Relaxed crystal structures

Ce2FeO5 (Pnma), relaxed in r2SCAN:
{"group": "Pnma", "cell": {"a": 10.677, "b": 3.805, "c": 11.308}, "sites": [["Ce", "4c", 0.097, 0.25, 0.2205], ["Ce", "4c", 0.1422, 0.25, 0.5635], ["Fe", "4c", 0.1911, 0.25, 0.8759], ["O", "4c", 0.0295, 0.25, 0.814], ["O", "4c", 0.2188, 0.25, 0.0458], ["O", "4c", 0.2483, 0.25, 0.3817], ["O", "4c", 0.2778, 0.25, 0.7237], ["O", "4c", 0.4847, 0.25, 0.0968]]}
